Relaxed point defects in BaTm2O4 (Cmcm)

Each is one defect in a periodic cell, named by the atoms that it adds and removes. Nearby atoms may have rearranged, and its site needn't be the most stable one. Unless it was free, the lattice is the bulk crystal's, which may come from another functional.

Ca in place of one Tm atom (Ba10CaO40Tm19, charge +1), loosely relaxed in r2SCAN:
70
Lattice="-8.4236 -5.5484 0 8.4236 -5.5484 0 0 0 11.3069" pbc="T T T"
O 0.018 -11.077 0.021
O 5.151 -5.516 0.034
Ca 0.166 -6.952 0.533
Tm 3.402 -7.039 0.775
Tm -3.381 -6.897 0.837
Tm -1.658 -1.481 0.795
Tm 1.704 -1.467 0.778
O 1.796 -8.472 1.097
O -3.326 -2.877 1.141
O 0.034 -2.893 1.129
O 3.405 -2.84 1.174
O -1.492 -7.86 1.786
O -0.612 -6.997 2.658
Ba 0.045 -9.828 2.803
O -6.737 -6.323 2.821
O 3.281 -6.274 2.822
O 6.745 -6.282 2.82
Ba -5.076 -4.255 2.833
Ba -1.682 -4.31 2.79
Ba 5.066 -4.326 2.845
Ba 1.699 -4.224 2.795
O -3.437 -6.204 2.875
O 1.634 -8.426 4.521
O -3.381 -2.884 4.475
O -0.014 -2.914 4.476
O 3.342 -2.91 4.49
O -1.768 -8.504 4.571
Tm 3.331 -7.036 4.85
Tm -1.694 -1.509 4.835
Tm -3.419 -7.051 4.856
Tm -0.086 -7.149 4.939
Tm 1.657 -1.487 4.855
O -1.686 -5.581 5.618
O 1.62 -5.582 5.608
O 5.021 -5.561 5.633
O -5.083 -5.569 5.673
O -0.009 -0.021 5.65
Tm -1.741 -9.645 6.428
Tm 1.676 -9.634 6.45
Tm -3.386 -4.062 6.407
Tm -0.015 -4.083 6.406
Tm 3.35 -4.049 6.453
O -3.402 -8.22 6.813
O -0.045 -8.227 6.777
O 3.35 -8.223 6.759
O -1.695 -2.686 6.75
O 1.67 -2.684 6.768
Ba 5.05 -6.847 8.439
O 6.739 -4.872 8.448
O -3.364 -4.772 8.449
Ba 0.031 -1.304 8.428
Ba -5.028 -6.793 8.499
Ba -1.687 -6.784 8.514
Ba 1.704 -6.777 8.464
O -6.725 -4.829 8.462
O 0.013 -4.797 8.462
O 3.418 -4.771 8.494
O 0.003 -8.308 10.095
O 3.394 -8.175 10.137
O -1.638 -2.622 10.146
O 1.738 -2.635 10.165
Tm -1.605 -9.722 10.366
O -3.17 -8.223 10.365
Tm 1.745 -9.598 10.504
Tm -3.313 -4.018 10.484
Tm 0.041 -4.016 10.491
Tm 3.442 -4.024 10.54
O -5.008 -5.545 11.303
O -1.733 -5.439 11.26
O 1.85 -5.446 11.275

Ca in place of one Tm atom (Ba10CaO40Tm19, charge +3), loosely relaxed in r2SCAN:
70
Lattice="-8.4236 -5.5484 0 8.4236 -5.5484 0 0 0 11.3069" pbc="T T T"
O -0.038 -0.037 0.036
O 5.102 -5.574 0.052
Tm -3.627 -6.928 0.723
Tm 3.436 -7.084 0.814
Ca 0.321 -7.039 0.837
Tm -1.703 -1.548 0.808
Tm 1.578 -1.53 0.812
O -1.635 -5.95 0.888
O -3.352 -2.962 1.11
O -0.035 -2.962 1.144
O 1.876 -8.608 1.196
O 3.309 -2.886 1.157
Ba 0.034 -9.877 2.844
O -3.38 -6.497 2.831
O -6.761 -6.324 2.84
O 3.378 -6.311 2.844
O 6.734 -6.3 2.834
Ba 1.67 -4.321 2.841
Ba 5.034 -4.318 2.827
Ba -5.014 -4.349 2.869
Ba -1.682 -4.333 2.941
O 0.014 -6.37 2.967
O -1.676 -8.497 4.511
O 1.679 -8.483 4.542
O -3.375 -2.899 4.525
O 0.006 -2.907 4.529
O 3.38 -2.938 4.531
Tm -3.361 -7.103 4.92
Tm 3.36 -7.062 4.877
Tm -1.678 -1.509 4.863
Tm 1.696 -1.518 4.874
Tm 0.003 -7.089 4.957
O 5.047 -5.585 5.645
O 0.014 -0.031 5.623
O -5.043 -5.6 5.66
O -1.69 -5.592 5.664
O 1.69 -5.595 5.702
Tm -1.68 -9.667 6.398
Tm -3.371 -4.111 6.428
Tm 0.006 -4.102 6.438
Tm 1.696 -9.66 6.471
Tm 3.365 -4.103 6.452
O -3.355 -8.27 6.807
O 0.003 -8.285 6.837
O 3.362 -8.252 6.787
O -1.686 -2.703 6.772
O 1.693 -2.701 6.786
Ba 5.028 -6.819 8.403
O 6.745 -4.881 8.423
O -3.389 -4.832 8.437
Ba 0.017 -1.329 8.444
Ba -5.043 -6.853 8.495
Ba -1.681 -6.872 8.478
Ba 1.675 -6.816 8.514
O -6.733 -4.836 8.503
O 0 -4.806 8.478
O 3.4 -4.771 8.509
O -1.682 -2.65 10.14
O 3.307 -8.174 10.151
O 1.68 -2.684 10.185
O -0.081 -8.337 10.311
Tm -1.663 -9.783 10.357
O -3.233 -8.291 10.387
Tm -3.442 -3.957 10.386
Tm 0.04 -4.064 10.498
Tm 1.657 -9.65 10.552
Tm 3.388 -4.1 10.569
O -1.882 -5.525 10.809
O -5.107 -5.579 11.278
O 1.805 -5.516 11.286

Ca in place of one Tm atom (Ba10CaO40Tm19, charge +2, atomic moments summing to 0.9 μB), loosely relaxed in r2SCAN:
70
Lattice="-8.4236 -5.5484 0 8.4236 -5.5484 0 0 0 11.3069" pbc="T T T"
O 0.02 -11.076 0.018
O 5.15 -5.517 0.031
Ca 0.15 -6.94 0.521
Tm 3.425 -7.004 0.775
Tm -3.383 -6.896 0.831
Tm -1.652 -1.478 0.792
Tm 1.705 -1.466 0.784
O 1.806 -8.464 1.088
O -3.329 -2.867 1.14
O 0.035 -2.892 1.128
O 3.405 -2.838 1.173
O -1.495 -7.864 1.789
O -0.605 -7.014 2.654
Ba 0.032 -9.842 2.799
O -6.736 -6.329 2.828
O 3.275 -6.295 2.822
O 6.744 -6.289 2.828
Ba -5.062 -4.264 2.827
Ba -1.679 -4.306 2.78
Ba 5.066 -4.322 2.844
Ba 1.698 -4.219 2.787
O -3.438 -6.209 2.879
O 1.636 -8.434 4.517
O -3.378 -2.884 4.48
O -0.012 -2.911 4.48
O 3.343 -2.912 4.494
O -1.768 -8.501 4.572
Tm -1.692 -1.502 4.848
Tm -3.416 -7.051 4.87
Tm -0.084 -7.149 4.95
Tm 3.328 -7.036 4.865
Tm 1.662 -1.485 4.864
O -1.685 -5.578 5.611
O 1.622 -5.58 5.6
O 5.022 -5.561 5.632
O -0.006 -0.018 5.648
O -5.082 -5.565 5.67
Tm -1.734 -9.645 6.435
Tm 1.675 -9.633 6.442
Tm -3.388 -4.069 6.408
Tm -0.016 -4.092 6.402
Tm 3.357 -4.057 6.45
O -3.398 -8.225 6.814
O -0.04 -8.228 6.78
O 3.353 -8.225 6.76
O -1.697 -2.691 6.751
O 1.672 -2.689 6.765
Ba 1.698 -6.769 8.449
Ba 5.044 -6.847 8.441
Ba 0.03 -1.313 8.419
Ba -5.021 -6.804 8.485
Ba -1.687 -6.778 8.5
O 6.738 -4.879 8.451
O -6.72 -4.822 8.466
O -3.373 -4.754 8.458
O 0.013 -4.785 8.463
O 3.416 -4.762 8.496
O 0.008 -8.306 10.096
O 3.369 -8.18 10.157
O -1.641 -2.617 10.151
O 1.74 -2.628 10.17
Tm -1.611 -9.714 10.366
O -3.173 -8.215 10.359
Tm 1.723 -9.623 10.491
Tm -3.312 -4.02 10.502
Tm 0.039 -4.015 10.495
Tm 3.446 -4.023 10.544
O -5.012 -5.544 11.302
O -1.735 -5.441 11.253
O 1.85 -5.447 11.273

Ca in place of one Tm atom (Ba20CaO80Tm39, charge -1), relaxed in r2SCAN:
140
Lattice="-11.7931 -5.5484 0 -6.7389 0 11.3069 -10.1084 11.0967 0" pbc="T T T"
O -15.158 5.548 0.003
O -11.792 5.549 0.009
O -8.431 5.554 0.002
Tm -15.127 -1.502 0.796
Ca -11.791 -1.487 0.82
Tm -8.454 -1.506 0.794
Tm -5.067 -1.492 0.789
Tm -13.478 4.05 0.797
Tm -20.222 4.063 0.794
Tm -16.853 4.058 0.79
Tm -10.101 4.05 0.798
Tm -6.719 4.062 0.795
Tm -11.799 9.61 0.794
O -13.57 -2.974 1.15
O -10.014 -2.976 1.148
O -18.538 2.664 1.141
O -15.167 2.676 1.132
O -11.79 2.66 1.143
O -8.411 2.68 1.136
O -5.056 2.665 1.138
O -16.843 8.205 1.133
O -13.479 8.209 1.14
O -10.111 8.212 1.139
Ba -11.793 -4.236 2.796
O -8.412 -0.755 2.836
O -5.058 -0.762 2.83
O -15.171 -0.75 2.836
Ba -13.475 1.24 2.824
Ba -10.105 1.239 2.826
Ba -16.839 1.258 2.819
Ba -6.74 1.254 2.822
Ba -3.373 1.253 2.839
O -20.225 4.805 2.827
O -16.841 4.793 2.83
O -13.477 4.808 2.829
O -10.108 4.808 2.831
O -6.738 4.809 2.834
Ba -18.531 6.803 2.838
Ba -15.167 6.811 2.825
Ba -11.793 6.809 2.825
Ba -8.42 6.808 2.825
O -11.784 10.351 2.826
O -11.791 -0.678 2.943
O -16.85 -2.882 4.523
O -13.478 -2.883 4.536
O -10.108 -2.884 4.538
O -21.901 2.668 4.516
O -18.533 2.667 4.52
O -15.163 2.666 4.521
O -11.793 2.67 4.521
O -8.422 2.666 4.52
O -16.847 8.213 4.53
O -13.477 8.215 4.52
Tm -15.161 -1.496 4.864
Tm -11.793 -1.481 4.884
Tm -8.428 -1.494 4.866
Tm -20.22 4.064 4.856
Tm -16.847 4.056 4.861
Tm -13.477 4.055 4.856
Tm -10.106 4.053 4.858
Tm -6.738 4.055 4.863
Tm -15.166 9.606 4.864
Tm -11.791 9.613 4.856
O -20.216 0.006 5.651
O -16.851 0.005 5.655
O -13.491 0.001 5.685
O -10.097 0.001 5.685
O -6.736 0 5.659
O -21.9 5.542 5.67
O -18.531 5.546 5.659
O -15.162 5.55 5.656
O -11.793 5.552 5.651
O -13.477 11.094 5.658
Tm -21.9 1.494 6.445
Tm -13.476 7.043 6.448
Tm -16.847 -4.053 6.458
Tm -13.476 -4.055 6.456
Tm -18.531 1.493 6.452
Tm -15.16 1.491 6.45
Tm -11.791 1.497 6.452
Tm -8.424 1.493 6.458
Tm -20.219 7.04 6.458
Tm -16.849 7.04 6.456
O -15.164 -2.664 6.798
O -11.793 -2.678 6.821
O -20.217 2.886 6.786
O -16.849 2.887 6.79
O -13.477 2.891 6.789
O -10.108 2.891 6.791
O -6.738 2.888 6.794
O -18.531 8.429 6.8
O -15.162 8.43 6.793
O -11.792 8.434 6.785
O -16.836 -4.819 8.471
Ba -20.213 -1.252 8.496
Ba -16.85 -1.252 8.497
Ba -10.112 -1.25 8.492
Ba -13.481 -1.248 8.484
O -8.432 0.735 8.473
O -21.909 0.761 8.472
O -18.533 0.761 8.49
O -15.159 0.763 8.479
O -11.796 0.757 8.479
Ba -25.272 4.29 8.488
Ba -21.902 4.286 8.486
Ba -18.532 4.277 8.494
Ba -15.161 4.288 8.487
Ba -11.79 4.298 8.483
O -23.582 6.286 8.484
O -20.212 6.285 8.489
O -16.848 6.292 8.486
O -13.485 6.301 8.479
Ba -16.849 9.847 8.488
O -18.53 -2.713 10.128
O -15.156 -2.658 10.155
O -11.795 -2.673 10.172
O -23.599 2.893 10.171
O -20.206 2.892 10.175
O -16.853 2.893 10.177
O -13.463 2.901 10.17
O -10.109 2.898 10.157
O -18.535 8.429 10.175
O -15.17 8.434 10.175
Tm -16.855 -4.046 10.52
Tm -21.896 1.49 10.517
Tm -18.529 1.471 10.54
Tm -15.161 1.492 10.521
Tm -11.784 1.5 10.517
Tm -8.414 1.505 10.521
Tm -23.596 7.041 10.515
Tm -20.221 7.039 10.518
Tm -16.849 7.041 10.518
Tm -13.479 7.045 10.517
O -20.304 0.047 11.279
O -16.755 0.047 11.282
O -13.451 0.006 11.302
O -10.123 -0.023 11.294
O -25.256 5.527 11.297
O -11.819 5.561 11.303
O -16.849 11.083 11.303

Mg in place of one Tm atom (Ba10MgO40Tm19, charge +1), loosely relaxed in r2SCAN:
70
Lattice="-8.4236 -5.5484 0 8.4236 -5.5484 0 0 0 11.3069" pbc="T T T"
O -8.395 -5.561 0.008
O 5.126 -5.552 0.03
O -5.069 -5.533 0.033
Mg 0.035 -7.448 0.58
Tm 3.301 -7.024 0.825
O -0.729 -5.634 0.776
Tm -1.679 -1.495 0.785
Tm 1.715 -1.465 0.793
Tm -3.313 -7.123 0.892
O -1.618 -8.476 1.186
O 1.642 -8.429 1.182
O -3.366 -2.891 1.18
O 3.399 -2.897 1.205
O 0.04 -2.849 1.172
Ba 0.018 -9.884 2.847
Ba -5.056 -4.314 2.831
Ba 1.704 -4.225 2.792
O 6.746 -6.373 2.865
O -6.698 -6.338 2.857
O 3.266 -6.282 2.875
O -3.25 -6.25 2.875
Ba 5.088 -4.381 2.859
Ba -1.69 -4.163 2.87
O -1.614 -8.4 4.546
O -3.37 -2.882 4.541
O 0.021 -2.91 4.547
O 3.385 -2.899 4.505
O 1.637 -8.401 4.553
Tm 3.369 -7.052 4.893
Tm -3.353 -7.049 4.875
Tm -1.662 -1.496 4.918
Tm 1.699 -1.499 4.895
Tm 0.013 -7.122 5.166
O -5.044 -5.554 5.672
O -1.638 -5.57 5.685
O 1.663 -5.571 5.688
O 5.078 -5.551 5.664
O 0.01 -0.009 5.678
Tm -1.702 -9.653 6.494
Tm 1.73 -9.657 6.499
Tm -3.359 -4.061 6.476
Tm 0.019 -4.053 6.504
Tm 3.383 -4.054 6.463
O -3.346 -8.226 6.791
O 3.371 -8.23 6.811
O -1.676 -2.677 6.822
O 1.71 -2.673 6.813
O 0.014 -8.232 6.884
Ba -5.029 -6.833 8.526
Ba -1.688 -6.795 8.536
Ba 5.068 -6.809 8.508
O -6.719 -4.839 8.501
O -3.383 -4.79 8.501
O 0.019 -4.805 8.538
O 3.427 -4.777 8.481
O 6.754 -4.835 8.494
Ba 0.019 -1.304 8.543
Ba 1.723 -6.768 8.565
O 0.013 -8.253 10.125
O -3.311 -8.199 10.223
O 3.342 -8.196 10.205
O -1.663 -2.707 10.221
O 1.724 -2.677 10.213
Tm -1.674 -9.632 10.531
Tm 1.685 -9.638 10.526
Tm 3.425 -4.066 10.534
Tm -3.436 -4.002 10.519
Tm 0.094 -4.097 10.607
O -1.929 -5.597 11.168
O 1.92 -5.504 11.276

Mg in place of one Tm atom (Ba10MgO40Tm19, atomic moments summing to 0.8 μB), loosely relaxed in r2SCAN:
70
Lattice="-8.4236 -5.5484 0 8.4236 -5.5484 0 0 0 11.3069" pbc="T T T"
O 0.005 -11.092 -0.001
O -5.07 -5.533 0.01
O 5.079 -5.534 0.008
Mg 0.002 -7.264 0.717
Tm -3.285 -7.028 0.79
Tm 3.296 -7.022 0.79
Tm -1.695 -1.481 0.784
Tm 1.706 -1.482 0.785
O -1.658 -8.435 1.14
O 1.665 -8.429 1.142
O 0.004 -2.889 1.147
O -3.379 -2.871 1.153
O 3.388 -2.872 1.153
O 0.009 -6.519 2.674
Ba 0.002 -9.798 2.795
O -6.73 -6.293 2.83
O -3.302 -6.282 2.843
O 3.313 -6.285 2.844
O 6.74 -6.296 2.83
Ba -5.054 -4.295 2.818
Ba -1.675 -4.267 2.792
Ba 1.688 -4.263 2.79
Ba 5.065 -4.295 2.817
O -1.672 -8.42 4.533
O 1.68 -8.42 4.532
O -3.36 -2.882 4.505
O 0.004 -2.892 4.508
O 3.369 -2.882 4.505
Tm -3.37 -7.038 4.871
Tm 3.381 -7.037 4.873
Tm -1.671 -1.488 4.858
Tm 1.681 -1.487 4.857
Tm 0.004 -7.078 4.953
O -1.657 -5.551 5.637
O 1.666 -5.551 5.636
O 0.005 -11.092 5.66
O -5.045 -5.545 5.656
O 5.054 -5.545 5.655
Tm -1.687 -9.614 6.464
Tm 1.696 -9.613 6.463
Tm -3.362 -4.045 6.45
Tm 0.005 -4.047 6.457
Tm 3.371 -4.045 6.45
O -3.366 -8.21 6.792
O 0.004 -8.209 6.806
O 3.376 -8.21 6.793
O -1.68 -2.66 6.788
O 1.69 -2.659 6.787
Ba -5.05 -6.801 8.498
Ba -1.68 -6.79 8.523
Ba 1.687 -6.789 8.522
Ba 5.06 -6.799 8.498
O -6.742 -4.796 8.486
O -3.375 -4.788 8.475
O 0.003 -4.786 8.494
O 3.383 -4.788 8.475
O 6.75 -4.798 8.485
Ba 0.004 -1.286 8.516
O -3.348 -8.193 10.179
O 0.004 -8.181 10.194
O 3.359 -8.195 10.181
O -1.677 -2.666 10.186
O 1.686 -2.666 10.186
Tm -1.668 -9.589 10.525
Tm 1.675 -9.589 10.525
Tm -3.364 -4.048 10.525
Tm 3.375 -4.045 10.524
Tm 0.005 -4.119 10.569
O -1.748 -5.507 11.302
O 1.76 -5.503 11.299

Mg in place of one Tm atom (Ba20MgO80Tm39, charge -1), relaxed in r2SCAN:
140
Lattice="-11.7931 -5.5484 0 -6.7389 0 11.3069 -10.1084 11.0967 0" pbc="T T T"
O -3.37 0.001 -0.001
O -11.795 5.55 0.003
O -18.533 5.551 0.004
O -15.165 5.552 0.001
O -8.429 5.555 -0.001
Tm -15.076 -1.489 0.797
Tm -8.506 -1.489 0.8
Tm -5.089 -1.484 0.795
Tm -13.473 4.044 0.795
Tm -10.095 4.044 0.795
Tm -20.223 4.064 0.794
Tm -16.85 4.061 0.793
Tm -6.701 4.063 0.794
Tm -11.809 9.613 0.794
Mg -11.789 -1.686 0.87
O -18.538 2.67 1.136
O -15.169 2.674 1.137
O -11.789 2.655 1.144
O -8.406 2.675 1.138
O -5.038 2.669 1.137
O -16.86 8.214 1.136
O -13.489 8.217 1.136
O -10.115 8.218 1.135
O -13.48 -2.916 1.156
O -10.107 -2.913 1.158
Ba -11.795 -4.251 2.804
O -15.176 -0.755 2.84
O -11.791 -0.834 2.755
O -8.405 -0.754 2.842
O -5.057 -0.751 2.835
Ba -13.454 1.189 2.786
Ba -10.126 1.191 2.79
Ba -16.837 1.259 2.819
Ba -6.742 1.264 2.821
Ba -3.37 1.265 2.826
O -20.22 4.801 2.828
O -16.847 4.802 2.83
O -13.478 4.816 2.822
O -10.109 4.814 2.824
O -6.738 4.806 2.835
Ba -18.538 6.814 2.828
Ba -15.168 6.813 2.824
Ba -11.795 6.811 2.821
Ba -8.419 6.808 2.822
O -11.795 10.349 2.828
O -16.853 -2.884 4.529
O -13.488 -2.888 4.527
O -10.098 -2.888 4.529
O -21.903 2.669 4.516
O -18.533 2.666 4.522
O -15.165 2.66 4.507
O -11.793 2.652 4.5
O -8.422 2.661 4.513
O -16.845 8.212 4.532
O -13.479 8.218 4.521
Tm -11.793 -1.498 4.807
Tm -13.478 4.041 4.838
Tm -10.11 4.04 4.842
Tm -15.167 -1.495 4.867
Tm -8.422 -1.492 4.869
Tm -20.218 4.063 4.859
Tm -16.848 4.056 4.859
Tm -6.742 4.06 4.864
Tm -15.164 9.609 4.867
Tm -11.791 9.612 4.86
O -13.476 0 5.633
O -10.109 0 5.641
O -11.795 5.546 5.641
O -8.423 5.552 5.646
O -15.164 -5.547 5.667
O -16.85 0.004 5.655
O -6.738 0.002 5.669
O -21.902 5.547 5.669
O -15.165 5.547 5.651
O -18.532 5.55 5.654
Tm -21.902 1.487 6.44
Tm -15.161 1.491 6.438
Tm -11.793 1.486 6.435
Tm -13.478 7.038 6.446
Tm -16.849 -4.045 6.464
Tm -13.473 -4.047 6.453
Tm -18.531 1.491 6.456
Tm -8.425 1.503 6.451
Tm -20.219 7.045 6.457
Tm -16.849 7.038 6.46
O -15.163 -2.659 6.802
O -11.791 -2.658 6.783
O -20.219 2.881 6.787
O -16.845 2.882 6.786
O -13.476 2.883 6.776
O -10.113 2.885 6.782
O -6.743 2.893 6.799
O -18.53 8.434 6.803
O -15.162 8.431 6.796
O -11.795 8.431 6.786
O -16.858 -4.786 8.493
Ba -20.21 -1.248 8.512
Ba -16.854 -1.243 8.519
Ba -13.478 -1.248 8.481
Ba -10.111 -1.241 8.485
O -21.911 0.755 8.469
O -18.533 0.764 8.498
O -15.151 0.758 8.469
O -11.79 0.759 8.474
O -8.42 0.762 8.484
Ba -25.277 4.305 8.483
Ba -21.903 4.288 8.481
Ba -18.534 4.255 8.51
Ba -15.162 4.283 8.483
Ba -11.789 4.29 8.473
O -23.586 6.299 8.485
O -20.216 6.289 8.487
O -16.851 6.285 8.487
O -13.483 6.295 8.477
Ba -16.85 9.855 8.49
O -15.169 -2.655 10.174
O -11.8 -2.661 10.17
O -18.531 -2.612 10.245
O -23.601 2.904 10.168
O -20.205 2.882 10.181
O -16.853 2.881 10.181
O -13.458 2.903 10.169
O -10.096 2.898 10.171
O -18.539 8.435 10.171
O -15.171 8.439 10.17
Tm -16.87 -4.023 10.54
Tm -21.897 1.491 10.515
Tm -15.158 1.493 10.518
Tm -11.778 1.505 10.52
Tm -8.401 1.526 10.536
Tm -20.226 7.044 10.516
Tm -16.852 7.042 10.517
Tm -13.478 7.046 10.512
Tm -23.603 7.052 10.522
Tm -18.528 1.414 10.574
O -20.31 0.049 11.289
O -16.751 0.046 11.29
O -13.45 0.014 11.302
O -6.742 0 11.305
O -11.818 5.569 11.303

Na in place of one Ba atom (Ba9NaO40Tm20, charge +3), loosely relaxed in r2SCAN:
70
Lattice="-8.4236 -5.5484 0 8.4236 -5.5484 0 0 0 11.3069" pbc="T T T"
Tm -1.684 -1.595 0.501
Tm -3.375 -7.052 0.756
Tm -0.016 -7.113 0.806
Tm 3.368 -7.067 0.783
Tm 1.645 -1.495 0.8
O -1.699 -8.474 1.123
O 1.676 -8.47 1.126
O -3.324 -2.87 1.114
O -0.064 -2.883 1.116
O 3.351 -2.895 1.135
Na 0.164 -9.867 2.318
O -3.438 -6.354 2.82
O 0.002 -6.316 2.805
O 3.474 -6.315 2.812
O -6.957 -6.246 2.807
Ba -1.729 -4.351 2.82
Ba -5.169 -4.315 2.818
Ba 1.683 -4.345 2.795
Ba 5.106 -4.271 2.761
O -1.071 -9.614 4.23
O -1.785 -8.345 4.381
O 1.79 -8.445 4.506
O -0.074 -2.88 4.492
O 3.346 -2.898 4.47
O -3.284 -2.846 4.512
Tm 0.112 -7.133 4.777
Tm 3.441 -7.054 4.849
Tm 1.617 -1.508 4.822
Tm -3.478 -6.977 4.88
Tm -1.655 -1.557 5.127
O -5.064 -5.575 5.611
O -1.733 -5.576 5.643
O 1.658 -5.595 5.592
O 5.063 -5.599 5.693
O 0.054 -0.191 5.9
Tm 1.678 -9.656 6.403
Tm 0.008 -4.159 6.411
Tm -3.375 -4.099 6.445
Tm 3.361 -4.09 6.393
Tm -1.68 -9.665 6.478
O -0.019 -8.265 6.702
O -3.367 -8.25 6.731
O 1.673 -2.731 6.736
O 3.377 -8.247 6.763
O -1.685 -2.702 6.84
Ba -1.687 -6.826 8.446
Ba -5.071 -6.853 8.474
Ba 1.684 -6.874 8.453
Ba 5.007 -6.818 8.477
O -6.704 -4.768 8.458
O -3.386 -4.84 8.463
O 0.012 -4.837 8.458
O 3.352 -4.769 8.458
O 6.722 -4.844 8.472
Ba 0.034 -1.28 8.478
O -1.696 -2.715 10.094
O -3.385 -8.238 10.159
O -0.002 -8.244 10.157
O 3.368 -8.245 10.178
O 1.672 -2.703 10.194
Tm -1.685 -9.625 10.508
Tm 1.686 -9.637 10.509
Tm 0.012 -4.155 10.506
Tm -3.405 -4.128 10.498
Tm 3.358 -4.092 10.524
O -5.072 -5.572 11.298
O -1.707 -5.581 11.283
O 1.687 -5.576 11.301
O 5.068 -5.589 11.3
O -0.035 -0.049 11.259

Na in place of one Ba atom (Ba9NaO40Tm20, charge +2, atomic moments summing to 0.9 μB), loosely relaxed in r2SCAN:
70
Lattice="-8.4236 -5.5484 0 8.4236 -5.5484 0 0 0 11.3069" pbc="T T T"
O -1.704 -5.552 0.001
O 5.095 -5.551 0.035
O -5.093 -5.549 0.041
Tm -1.62 -1.524 0.692
Tm 1.625 -1.526 0.691
Tm 0.003 -7.079 0.817
Tm -3.39 -7.032 0.79
Tm 3.394 -7.03 0.793
O 0.001 -2.922 1.103
O -1.687 -8.435 1.155
O 1.691 -8.436 1.156
O -3.327 -2.848 1.171
O 3.33 -2.847 1.172
Na -0.002 -9.504 2.827
O -3.473 -6.292 2.826
O 0.002 -6.315 2.831
O 3.479 -6.291 2.827
Ba -5.212 -4.299 2.819
Ba -1.698 -4.324 2.826
Ba 1.703 -4.325 2.821
Ba 5.214 -4.297 2.815
O -0.761 -0.662 2.825
O 0.767 -0.659 2.823
O -1.686 -8.432 4.494
O 1.691 -8.431 4.494
O 0.005 -2.926 4.543
O -3.324 -2.847 4.475
O 3.331 -2.849 4.477
Tm 0.002 -7.072 4.837
Tm -3.393 -7.029 4.858
Tm 3.399 -7.03 4.857
Tm -1.617 -1.528 4.957
Tm 1.625 -1.528 4.957
O -5.091 -5.551 5.606
O 5.098 -5.551 5.602
O -1.702 -5.555 5.652
O 1.707 -5.554 5.651
O 0.003 -0.079 5.824
Tm -1.682 -9.623 6.423
Tm 1.685 -9.622 6.42
Tm -3.362 -4.061 6.425
Tm 0.002 -4.113 6.449
Tm 3.369 -4.066 6.431
O -3.379 -8.216 6.76
O 0.003 -8.231 6.766
O 3.385 -8.219 6.758
O -1.678 -2.665 6.778
O 1.686 -2.664 6.778
Ba -5.057 -6.807 8.483
Ba -1.693 -6.82 8.487
Ba 1.699 -6.82 8.482
Ba 5.06 -6.803 8.473
O -3.37 -4.777 8.474
O 0 -4.835 8.479
O 3.374 -4.778 8.477
O -6.698 -4.746 8.472
O 6.709 -4.745 8.474
Ba 0.001 -1.226 8.472
O -3.38 -8.212 10.194
O 0.004 -8.218 10.188
O 3.387 -8.212 10.194
O -1.679 -2.663 10.179
O 1.682 -2.662 10.177
Tm -1.679 -9.616 10.533
Tm 1.686 -9.615 10.533
Tm -3.365 -4.061 10.526
Tm 0.002 -4.115 10.509
Tm 3.368 -4.061 10.524
O 0.002 -0.078 11.126
O 1.708 -5.552 11.305
